Relaxed structures from a DFT study of an O vacancy near the interface of amorphous Al2O3 on amorphous InGaZn4O7

They can include metastable forms and reference structures, such as a clean host or a free molecule. Learned potentials proposed many of the starting structures, and made any amorphous part.

A periodic cell (Al52Ga11In11O154Zn44), relaxed in r2SCAN:
272
Lattice="11 0 0 0 11 0 0 0 25.5228" pbc="T T T"
Al 3.62 1.346 0.057
Zn 3.576 4.397 0.051
Zn 0.549 1.317 0.214
O 5.527 3.899 0.173
O 8.552 7.743 0.167
Al 10.681 4.571 0.354
Zn 2.24 6.967 0.375
Zn 10.507 7.895 0.426
Zn 5.08 8.626 0.377
Ga 6.64 0.496 0.518
O 7.003 9.726 0.58
In 7.549 5.805 0.664
O 3.2 8.835 0.784
Zn 8.604 2.303 1.427
O 2.984 5.6 1.438
O 5.997 7.19 1.43
O 3.946 1.866 1.714
O 10.406 1.548 1.832
O 6.863 1.362 2.125
O 7.739 3.978 2.065
O 10.839 4.467 2.142
O 0.857 7.599 2.07
In 7.728 8.444 2.123
In 5.68 3.188 2.291
Zn 4.449 6.514 2.393
Zn 1.342 5.695 2.572
O 8.679 6.589 2.559
Zn 2.339 8.899 2.62
Zn 10.691 10.887 2.807
O 9.514 9.349 2.965
O 1.647 10.678 3.016
Ga 3.025 0.947 3.057
Zn 0.308 2.77 3.168
O 4.838 4.866 3.333
Zn 10.458 7.661 3.499
In 8.908 4.81 3.644
O 3.772 7.911 3.611
O 6.93 9.576 3.657
O 2.137 2.432 3.796
O 4.385 10.978 3.817
Zn 6.292 0.618 3.853
O 5.471 2.501 4.402
O 1.922 5.468 4.438
Zn 5.228 8.97 4.44
Ga 8.617 10.003 4.618
O 10.16 3.359 4.701
In 3.389 3.841 4.69
O 10.245 0.156 4.791
Zn 5.707 5.739 4.842
O 0.888 8.359 4.814
O 9.917 6.307 5.035
Zn 2.578 7.303 5.057
Zn 0.98 10.302 5.216
O 7.534 5.005 5.281
O 7.641 0.437 5.36
O 6.317 7.382 5.562
Zn 4.283 0.564 5.692
In 0.341 4.824 5.732
O 8.873 8.639 5.844
Zn 9.38 1.576 5.915
Ga 8.086 6.844 5.916
O 2.422 0.248 6.115
O 4.63 4.651 6.108
In 6.429 3.228 6.214
O 5.029 9.779 6.204
O 1.814 3.593 6.603
In 10.729 7.935 6.573
O 3.233 7.751 6.807
Zn 6.606 10.84 6.923
Zn 1.496 1.652 6.956
O 5.36 1.478 7.06
O 8.149 2.442 7.188
Zn 5.312 8.162 7.228
O 0.537 6.157 7.42
O 0.761 9.511 7.383
Zn 2.838 9.644 7.363
O 10.678 1.502 7.542
O 8.69 6.834 7.732
Zn 4.674 5.142 7.984
O 6.235 4.057 8.232
Zn 2.325 6.794 8.178
O 6.689 9.659 8.438
Zn 9.658 2.852 8.534
Ga 1.982 3.83 8.473
O 5.573 6.789 8.532
Zn 10.996 10.842 8.541
Zn 4.256 1.231 8.639
O 2.512 2.076 8.738
Zn 6.924 2.397 8.919
Zn 7.285 5.599 8.902
Zn 10.227 5.701 8.933
O 3.814 10.334 8.919
O 3.081 5.147 9.067
In 8.248 8.48 9.06
O 0.41 3.966 9.402
O 8.797 4.449 9.398
O 9.465 10.084 9.591
O 2.343 7.708 9.819
O 5.641 1.403 10.059
O 8.57 2.009 10.084
Zn 5.662 10.266 10.107
O 10.433 7.118 10.246
O 1.087 10.943 10.164
O 7.491 7.075 10.397
Zn 5.471 7.293 10.391
In 2.787 9.59 10.629
Ga 8.525 0.312 10.751
In 2.06 1.697 10.813
Ga 1.088 7.207 11.031
O 3.574 3.155 11.197
Ga 8.422 3.649 11.165
Zn 3.475 5.06 11.208
O 4.714 8.865 11.244
Zn 10.723 9.782 11.223
O 6.598 3.89 11.345
Zn 0.399 4.392 11.335
O 7.174 10.307 11.355
Ga 5.303 2.452 11.625
Zn 8.935 6.954 11.686
O 3.22 0.273 11.863
O 9.627 4.939 11.887
O 4.913 6.136 11.939
O 1.695 5.744 12.048
O 1.176 8.768 12.004
O 9.794 0.238 12.09
O 0.729 2.657 12.166
O 9.414 8.609 12.644
O 8.568 2.546 12.839
Zn 6.451 5.28 12.756
Ga 10.245 1.761 12.92
Zn 4.746 7.854 12.972
Zn 7.777 9.599 13.046
Al 3.777 0.384 13.458
O 7.968 6.317 13.556
Zn 0.035 8.608 13.667
Zn 9.743 5.545 13.751
O 3.008 7.531 13.857
Al 2.065 6.042 13.98
Zn 1.699 2.703 14.062
Zn 4.818 2.774 14.076
O 6.317 8.354 14.102
O 2.741 4.393 14.176
O 0.282 6.664 14.286
O 4.198 9.934 14.347
O 0.156 1.425 14.437
O 6.518 4.125 14.417
O 3.185 1.569 14.496
Ga 8.113 3.162 14.539
O 7.223 10.645 14.62
O 9.827 3.908 14.739
O 1.264 9.707 14.755
Al 7.562 7.356 14.958
Al 2.837 8.885 14.954
Al 5.791 9.783 15.251
Al 0.383 0.078 15.507
O 9.039 7.878 15.815
O 7.948 1.919 15.89
O 9.748 10.465 15.931
Al 8.14 0.203 15.98
O 4.693 3.213 16.037
Al 3.059 4.396 16.031
Al 5.989 4.816 16.049
O 4.414 5.667 15.968
O 1.942 6.034 15.992
Al 0.323 6.727 16.123
O 1.453 3.312 16.185
Al 10.739 3.86 16.231
O 6.853 6.412 16.244
O 5.349 0.173 16.547
O 3.195 8.418 16.591
O 6.337 8.902 16.701
O 10.25 5.52 16.808
Al 9.765 8.996 16.935
O 0.957 0.569 17.011
O 7.51 4.19 16.988
O 0.389 8.258 17.031
Al 4.881 1.795 17.086
O 9.913 2.902 17.364
Al 3.504 6.449 17.354
Al 1.639 2.044 17.477
Al 8.012 2.554 17.616
Al 8.628 5.405 17.634
O 7.747 10.991 17.735
Al 6.421 7.46 17.793
O 3.313 1.581 17.904
O 3.117 4.654 17.863
Al 1.965 8.662 17.857
Al 6.082 10.242 17.973
O 6.187 2.385 18.199
O 5.02 6.539 18.408
O 7.774 6.608 18.613
O 2.422 7.159 18.602
O 9.509 9.42 18.655
O 2.251 10.063 18.837
O 1.136 2.93 18.918
O 5.967 8.822 19.081
Al 8.943 0.118 19.246
Al 3.338 0.4 19.24
O 8.795 1.886 19.155
Al 10.228 3.065 19.168
O 9.165 4.562 19.182
O 5.1 0.162 19.312
Al 2.525 4.162 19.436
Al 5.741 3.099 19.735
O 3.943 3.091 20.102
O 6.449 4.691 20.075
O 1.157 5.266 20.058
Al 5.193 5.937 20.062
O 0.754 8.409 20.118
Al 10.022 8.494 20.06
Al 8.167 5.628 20.204
O 10.691 0.243 20.264
Al 2.044 6.936 20.324
Al 1.204 10.147 20.415
O 9.36 6.984 20.485
O 3.576 5.574 20.625
Al 5.038 8.644 20.574
O 7.754 10.779 20.563
O 2.459 0.439 20.793
Al 6.107 0.342 20.858
O 10.58 3.009 20.972
O 3.308 8.327 20.973
O 5.907 2.064 21.156
O 5.858 7.156 21.183
Al 0.608 4.356 21.437
O 9.54 9.185 21.645
Al 10.761 1.401 21.69
O 5.288 9.99 21.66
Al 4.245 2.631 21.855
O 2.215 3.741 22.066
O 8.363 5.561 22.058
O 1.831 6.623 22.134
Al 9.038 7.305 22.203
Al 8.405 10.467 22.234
O 0.962 10.064 22.355
O 9.237 1.115 22.526
Al 3.297 5.328 22.512
Al 2.362 0.315 22.588
Al 2.971 8.064 22.748
O 3.968 1.146 22.784
O 4.725 4.082 22.814
O 6.841 0.31 23.006
O 1.077 1.601 22.96
O 10.795 4.808 22.965
O 7.63 7.957 22.994
Al 5.977 7.218 23.08
O 4.212 6.827 23.154
O 10.442 7.491 23.29
O 7.561 3.372 23.398
Al 8.965 4.574 23.351
Al 10.626 9.309 23.377
Al 5.072 10.565 23.392
O 3.26 9.84 23.491
Al 7.903 1.65 23.556
Al 0.824 6.347 23.664
Al 1.656 3.253 23.794
O 8.972 9.94 23.901
Al 6.047 4.215 24.001
O 2.285 5.089 24.095
O 5.751 8.862 24.097
O 6.536 5.882 24.207
O 1.938 7.859 24.224
Al 7.698 8.888 24.559
O 3.039 2.739 24.77
Al 2.123 9.567 25.015
O 5.045 0.407 25.095
O 0.402 3.152 25.119
O 9.072 4.722 25.134
O 0.301 9.538 25.089
O 8.014 1.47 25.283
O 0.34 6.136 25.428
O 2.177 0.318 25.511

A periodic cell (Al52Ga11In11O154Zn44), relaxed in r2SCAN:
272
Lattice="11 0 0 0 11 0 0 0 25.5228" pbc="T T T"
Al 3.65 1.354 0.036
Zn 0.558 1.316 0.141
Zn 3.606 4.409 0.064
O 8.563 7.74 0.128
O 5.569 3.925 0.177
Al 10.707 4.587 0.338
Zn 2.229 6.985 0.4
Zn 10.509 7.91 0.44
Zn 5.101 8.623 0.371
Ga 6.65 0.496 0.539
O 7.016 9.726 0.561
In 7.571 5.791 0.67
O 3.228 8.859 0.778
Zn 8.623 2.32 1.419
O 3.017 5.614 1.432
O 6.013 7.182 1.408
O 3.991 1.868 1.69
O 10.432 1.561 1.759
O 6.882 1.354 2.148
O 7.784 3.977 2.095
O 10.91 4.488 2.106
O 0.912 7.602 2.054
In 7.745 8.426 2.092
In 5.731 3.196 2.303
Zn 4.477 6.517 2.399
O 8.717 6.585 2.5
Zn 1.396 5.692 2.611
Zn 2.384 8.905 2.621
Zn 10.683 10.883 2.68
O 9.542 9.344 2.864
Ga 3.051 0.961 3.021
O 1.654 10.693 2.967
Zn 0.375 2.783 3.076
O 4.892 4.875 3.331
Zn 10.507 7.68 3.482
O 3.798 7.914 3.607
O 6.926 9.568 3.606
In 8.983 4.857 3.665
O 2.176 2.43 3.774
O 4.362 10.984 3.835
Zn 6.257 0.635 3.89
O 5.456 2.517 4.415
O 2.056 5.442 4.446
Zn 5.267 8.938 4.459
Ga 8.608 10.017 4.53
O 10.257 3.348 4.6
O 10.229 0.154 4.681
In 3.48 3.793 4.686
O 0.955 8.396 4.806
Zn 5.752 5.714 4.856
O 10.182 6.264 4.92
Zn 1.001 10.331 5.02
Zn 2.624 7.296 5.066
O 7.621 5.225 5.247
O 7.625 0.392 5.366
O 6.184 7.407 5.65
O 8.906 8.55 5.599
Zn 4.168 0.471 5.728
Zn 9.444 1.641 5.708
In 0.436 4.767 5.703
Ga 7.968 6.946 5.956
O 4.713 4.601 6.147
O 2.304 0.17 6.155
O 5 9.76 6.196
In 6.373 3.131 6.349
In 10.72 7.844 6.5
O 1.853 3.541 6.612
O 8.321 2.765 6.737
O 3.197 7.704 6.856
Zn 6.569 10.797 6.896
Zn 1.402 1.62 6.984
O 5.309 1.401 7.054
Zn 5.199 8.181 7.303
Zn 2.64 9.565 7.413
O 10.564 1.466 7.536
O 0.558 6.056 7.468
O 0.664 9.318 7.545
O 8.829 7.013 7.674
Zn 4.703 5.183 7.982
Zn 2.28 6.772 8.251
Zn 9.309 2.788 8.374
O 6.191 3.97 8.367
O 6.632 9.656 8.447
Ga 2.042 3.778 8.479
Zn 10.886 10.791 8.464
Zn 4.209 1.093 8.599
O 5.602 6.786 8.592
O 2.524 1.987 8.656
Zn 10.175 5.85 8.872
O 3.771 10.21 8.886
O 3.11 5.119 9.087
In 8.2 8.493 9.059
O 8.958 4.479 9.341
Zn 7.191 5.46 9.287
O 0.627 3.628 9.645
O 9.382 10.121 9.582
Zn 6.347 2.753 9.814
O 2.404 7.722 9.881
O 8.32 2.081 10.046
Zn 5.651 10.209 10.126
O 1.03 10.916 10.105
O 5.266 1.253 10.298
O 10.462 7.171 10.287
O 7.482 7.133 10.447
Zn 5.382 7.314 10.417
In 1.643 1.819 10.643
In 2.76 9.683 10.65
Ga 8.467 0.385 10.706
O 6.814 4.265 11.097
Ga 1.123 7.252 11.062
O 3.268 3.082 11.214
Ga 8.572 3.733 11.154
Zn 3.475 4.976 11.242
Zn 10.647 9.789 11.185
O 4.662 8.902 11.298
Zn 0.451 4.462 11.379
O 7.161 10.343 11.353
Zn 8.943 7.02 11.716
Ga 4.492 1.841 11.925
O 9.692 5.039 11.913
O 9.814 0.369 11.962
O 4.859 6.129 11.954
O 1.172 8.843 12.021
O 3.023 0.379 12.07
O 1.71 5.801 12.104
O 0.62 2.724 12.296
Zn 6.433 5.269 12.731
O 9.421 8.711 12.65
O 8.505 2.633 12.825
Ga 10.15 1.805 12.976
Zn 4.718 7.862 12.991
Zn 7.724 9.625 13.032
O 7.953 6.38 13.554
Zn 0.063 8.634 13.636
Al 2.913 0.048 13.8
Zn 9.71 5.599 13.788
O 2.992 7.51 13.908
Al 2.04 6.032 13.992
Zn 4.671 2.62 14.149
Zn 1.63 2.746 14.053
O 6.29 8.408 14.082
O 2.709 4.389 14.194
O 0.261 6.753 14.3
O 6.49 4.164 14.39
O 4.115 9.9 14.447
O 0.044 1.429 14.488
Ga 8.071 3.221 14.551
O 1.517 9.959 14.644
O 7.222 10.68 14.613
O 2.973 1.509 14.66
O 9.803 3.95 14.749
Al 7.513 7.396 14.962
Al 2.901 8.764 15.092
Al 5.759 9.861 15.229
Al 0.368 0.132 15.563
O 8.994 7.877 15.845
O 7.96 1.942 15.88
O 9.758 10.435 15.886
Al 8.156 0.224 15.959
O 4.666 3.205 16.022
Al 3.02 4.394 16.043
Al 5.955 4.838 16.012
O 4.368 5.666 15.985
O 1.892 6.017 15.988
Al 0.299 6.745 16.131
O 1.414 3.325 16.211
Al 10.716 3.886 16.242
O 6.78 6.445 16.225
O 5.347 0.214 16.546
O 3.169 8.343 16.723
O 6.294 8.931 16.674
O 10.229 5.549 16.825
Al 9.736 9.003 16.935
O 7.497 4.217 16.952
O 0.401 8.319 16.965
O 0.883 0.584 17.092
Al 4.866 1.816 17.105
O 9.889 2.934 17.375
Al 3.485 6.437 17.393
Al 1.621 2.057 17.495
Al 8.004 2.583 17.607
Al 8.608 5.418 17.64
O 7.763 10.994 17.709
Al 6.387 7.483 17.777
O 3.297 1.593 17.912
O 3.103 4.636 17.876
Al 1.902 8.623 17.985
Al 6.084 10.264 17.958
O 6.183 2.42 18.192
O 4.995 6.561 18.428
O 7.745 6.624 18.598
O 2.36 7.082 18.63
O 9.511 9.435 18.645
O 2.28 10.078 18.844
O 1.118 2.935 18.939
O 5.963 8.843 19.064
Al 8.947 0.136 19.24
O 8.776 1.9 19.151
Al 10.209 3.079 19.182
O 9.139 4.575 19.185
O 5.118 0.194 19.304
Al 3.354 0.419 19.252
Al 2.512 4.149 19.454
Al 5.743 3.109 19.741
O 0.763 8.445 20.026
Al 10.023 8.516 20.05
O 3.944 3.09 20.108
O 6.443 4.704 20.077
O 1.148 5.253 20.085
Al 5.186 5.944 20.071
Al 8.151 5.653 20.204
O 10.693 0.266 20.258
Al 2.059 6.899 20.353
Al 1.207 10.18 20.411
O 9.356 7.007 20.465
O 3.573 5.571 20.638
Al 5.041 8.651 20.562
O 7.764 10.78 20.552
O 2.465 0.464 20.796
Al 6.122 0.352 20.865
O 10.56 3.016 20.985
O 3.312 8.318 20.96
O 5.917 2.075 21.158
O 5.867 7.167 21.171
Al 0.601 4.346 21.459
O 9.565 9.202 21.633
O 5.283 9.999 21.644
Al 10.762 1.41 21.698
Al 4.256 2.635 21.862
O 8.374 5.579 22.05
O 2.218 3.74 22.071
O 1.835 6.641 22.142
Al 9.052 7.318 22.192
Al 8.415 10.469 22.227
O 0.977 10.063 22.335
O 9.241 1.118 22.526
Al 3.309 5.33 22.528
Al 2.373 0.319 22.592
Al 2.985 8.072 22.749
O 3.978 1.151 22.788
O 4.736 4.089 22.815
O 6.848 0.313 22.981
O 1.082 1.599 22.966
O 10.793 4.831 22.966
O 7.639 7.989 22.959
O 4.227 6.832 23.144
Al 5.993 7.229 23.07
Al 8.966 4.589 23.349
O 10.457 7.509 23.271
O 7.57 3.378 23.384
Al 10.641 9.319 23.376
Al 5.086 10.562 23.388
O 3.273 9.842 23.477
Al 7.904 1.654 23.554
Al 0.833 6.365 23.668
Al 1.686 3.267 23.8
O 8.988 9.949 23.893
Al 6.065 4.229 23.997
O 2.296 5.098 24.094
O 5.761 8.864 24.082
O 6.566 5.894 24.183
O 1.957 7.868 24.229
Al 7.711 8.895 24.544
O 3.075 2.758 24.764
Al 2.145 9.573 25.014
O 5.071 0.408 25.082
O 0.423 3.168 25.095
O 9.086 4.713 25.131
O 0.319 9.555 25.083
O 8.005 1.48 25.282
O 0.341 6.16 25.414
O 2.203 0.333 25.471

A periodic cell (Al52Ga11In11O154Zn44, charge +1, net moment 1 μB), relaxed in r2SCAN:
272
Lattice="11 0 0 0 11 0 0 0 25.5228" pbc="T T T"
O 2.192 0.312 0.006
Al 3.635 1.34 0.058
Zn 3.582 4.386 0.06
Zn 0.558 1.304 0.221
O 5.537 3.898 0.176
O 8.565 7.742 0.171
Al 10.691 4.562 0.355
Zn 2.254 6.963 0.384
Zn 10.52 7.894 0.42
Zn 5.095 8.63 0.382
Ga 6.653 0.494 0.516
O 7.016 9.724 0.583
In 7.562 5.805 0.666
O 3.216 8.832 0.795
Zn 8.617 2.307 1.417
O 2.994 5.591 1.446
O 6.014 7.189 1.433
O 3.961 1.869 1.712
O 10.414 1.546 1.838
O 6.876 1.364 2.123
O 7.75 3.978 2.069
O 10.847 4.464 2.146
O 0.871 7.598 2.064
In 7.74 8.445 2.129
In 5.693 3.185 2.287
Zn 4.464 6.511 2.386
Zn 1.349 5.692 2.574
O 8.704 6.596 2.568
Zn 2.349 8.894 2.63
Zn 10.697 10.889 2.816
Ga 3.039 0.946 3.049
O 9.523 9.351 2.982
O 1.658 10.678 3.034
Zn 0.323 2.77 3.168
O 4.864 4.865 3.331
Zn 10.471 7.657 3.485
In 8.929 4.81 3.64
O 3.787 7.9 3.616
O 6.942 9.566 3.674
Zn 6.318 0.599 3.835
O 2.151 2.43 3.796
O 4.404 10.968 3.798
O 5.45 2.484 4.413
O 1.932 5.464 4.442
Zn 5.221 8.986 4.436
Ga 8.638 9.997 4.635
O 10.179 3.364 4.707
In 3.407 3.845 4.671
O 10.265 0.155 4.805
Zn 5.72 5.764 4.833
O 0.923 8.37 4.791
O 9.931 6.319 5.047
Zn 2.6 7.293 5.064
Zn 1.028 10.323 5.198
O 7.543 5.011 5.269
O 7.65 0.433 5.364
O 6.341 7.393 5.574
Zn 4.316 0.617 5.654
In 0.357 4.829 5.742
Zn 9.4 1.588 5.901
Ga 8.112 6.843 5.918
O 8.892 8.649 5.884
O 2.46 0.29 6.119
O 4.637 4.666 6.097
In 6.436 3.253 6.192
O 4.98 9.784 6.212
In 10.776 7.956 6.544
O 1.826 3.6 6.631
O 3.248 7.729 6.822
Zn 6.597 10.815 6.899
Zn 1.501 1.664 6.961
O 5.394 1.481 7.069
O 8.172 2.477 7.158
Zn 5.329 8.146 7.218
Zn 2.912 9.658 7.323
O 0.55 6.178 7.425
O 0.818 9.518 7.367
O 10.686 1.515 7.545
O 8.673 6.807 7.743
Zn 4.661 5.137 7.971
O 6.219 4.042 8.235
Zn 2.329 6.808 8.205
O 6.673 9.635 8.413
Zn 9.668 2.874 8.525
Ga 1.97 3.832 8.494
O 5.56 6.775 8.538
Zn 0.005 10.836 8.502
Zn 4.231 1.234 8.592
O 2.509 2.089 8.81
Zn 6.947 2.352 8.824
Zn 7.268 5.596 8.886
Zn 10.208 5.731 8.908
O 3.828 10.346 8.942
In 8.246 8.476 9.032
O 3.087 5.133 9.104
O 0.386 3.994 9.39
O 8.789 4.463 9.397
O 9.459 10.088 9.557
O 2.364 7.679 9.873
O 5.628 1.43 10.015
O 8.551 2.021 10.065
Zn 5.655 10.254 10.08
O 1.089 10.918 10.129
O 10.43 7.128 10.251
O 7.479 7.091 10.393
Zn 5.464 7.295 10.388
In 2.788 9.59 10.632
Ga 8.532 0.319 10.723
In 2.059 1.646 10.872
Ga 8.423 3.664 11.139
Ga 1.074 7.198 11.05
Zn 3.447 5.099 11.185
O 4.712 8.871 11.241
Zn 10.721 9.792 11.173
O 3.559 3.159 11.308
O 6.603 3.953 11.34
Zn 0.366 4.396 11.311
O 7.158 10.347 11.321
Ga 5.322 2.575 11.449
Zn 8.917 6.966 11.673
O 9.607 4.959 11.886
O 4.889 6.148 11.946
O 3.005 0.171 12.045
O 9.815 0.264 12.05
O 1.143 8.763 12.024
O 1.672 5.724 12.074
O 0.717 2.678 12.163
O 9.363 8.64 12.616
O 8.547 2.569 12.834
Zn 6.43 5.324 12.774
Ga 10.222 1.782 12.907
Zn 4.734 7.889 12.965
Zn 7.71 9.606 13.009
O 7.944 6.315 13.583
Zn 10.995 8.582 13.598
Zn 9.715 5.546 13.749
Al 3.015 0.028 13.758
O 2.996 7.484 13.874
Al 2.05 6 13.977
Zn 1.676 2.735 14.058
Zn 4.592 2.936 14.072
O 6.316 8.379 14.081
O 2.817 4.361 14.171
O 0.242 6.726 14.247
O 0.175 1.421 14.403
O 3.212 1.593 14.403
O 6.434 4.086 14.39
O 4.163 9.86 14.444
Ga 8.083 3.181 14.541
O 1.594 9.988 14.635
O 7.236 10.661 14.602
O 9.828 3.911 14.734
Al 7.531 7.375 14.972
Al 2.915 8.742 15.063
Al 5.789 9.835 15.236
Al 0.404 0.116 15.513
O 9.031 7.862 15.826
O 9.79 10.432 15.848
Al 8.175 0.202 15.945
O 7.984 1.919 15.878
O 1.84 5.946 15.905
Al 5.948 4.814 16.048
O 4.371 5.686 16
O 4.656 3.239 16.078
Al 3.027 4.411 16.074
Al 0.269 6.734 16.08
O 1.453 3.293 16.18
Al 10.744 3.881 16.233
O 6.804 6.416 16.236
O 5.365 0.193 16.547
O 3.18 8.298 16.694
O 6.329 8.907 16.678
O 10.227 5.534 16.807
O 7.512 4.19 16.937
O 0.423 8.303 16.927
Al 9.764 9.002 16.919
O 0.922 0.584 17.035
Al 4.888 1.806 17.094
O 9.922 2.919 17.363
Al 3.535 6.447 17.432
Al 1.637 2.047 17.499
Al 8.027 2.561 17.603
Al 8.614 5.399 17.633
O 7.79 10.966 17.697
Al 6.416 7.469 17.795
O 3.313 1.573 17.898
O 3.085 4.667 17.887
Al 1.918 8.61 17.949
Al 6.104 10.249 17.961
O 6.207 2.397 18.192
O 5.03 6.54 18.452
O 7.77 6.608 18.602
O 2.381 7.091 18.635
O 9.538 9.414 18.635
O 2.274 10.06 18.823
O 1.135 2.931 18.932
O 8.801 1.879 19.138
O 5.973 8.827 19.069
Al 8.964 0.116 19.24
Al 3.361 0.393 19.238
Al 10.227 3.066 19.174
O 9.147 4.552 19.174
O 5.126 0.174 19.301
Al 2.523 4.155 19.469
Al 5.758 3.092 19.738
O 0.765 8.42 20.044
O 3.956 3.085 20.102
O 6.459 4.686 20.083
O 1.148 5.251 20.089
Al 5.2 5.924 20.1
Al 10.026 8.492 20.052
Al 8.169 5.628 20.206
O 10.699 0.244 20.254
Al 2.049 6.902 20.357
Al 1.213 10.155 20.407
O 9.366 6.982 20.477
O 7.77 10.766 20.548
O 3.576 5.56 20.643
Al 5.045 8.637 20.569
O 2.472 0.437 20.784
Al 6.125 0.335 20.861
O 10.57 3.002 20.977
O 3.313 8.311 20.97
O 5.924 2.059 21.157
O 5.871 7.157 21.19
Al 0.602 4.337 21.46
O 9.559 9.179 21.637
O 5.29 9.986 21.65
Al 10.765 1.395 21.691
Al 4.263 2.622 21.857
O 2.217 3.731 22.073
O 8.377 5.559 22.057
O 1.834 6.626 22.151
Al 9.05 7.3 22.202
Al 8.416 10.456 22.228
O 0.979 10.045 22.332
O 9.243 1.104 22.518
Al 3.304 5.317 22.533
Al 2.374 0.305 22.581
O 3.98 1.136 22.779
O 4.735 4.077 22.816
Al 2.981 8.061 22.756
O 6.85 0.301 22.99
O 1.085 1.584 22.957
O 10.796 4.801 22.981
O 7.643 7.957 22.992
Al 5.988 7.218 23.088
O 4.223 6.821 23.157
O 10.454 7.489 23.29
O 7.567 3.367 23.396
Al 8.966 4.572 23.358
Al 10.641 9.306 23.375
Al 5.082 10.559 23.389
Al 7.91 1.644 23.549
O 3.268 9.836 23.493
Al 0.831 6.342 23.678
Al 1.667 3.238 23.801
O 8.986 9.934 23.895
Al 6.056 4.211 24.005
O 2.292 5.08 24.103
O 5.763 8.86 24.098
O 6.552 5.878 24.206
O 1.951 7.855 24.237
Al 7.714 8.886 24.56
O 3.056 2.729 24.766
Al 2.138 9.563 25.026
O 5.06 0.403 25.091
O 0.414 3.14 25.126
O 9.078 4.712 25.141
O 0.315 9.542 25.083
O 8.024 1.465 25.277
O 0.347 6.129 25.436
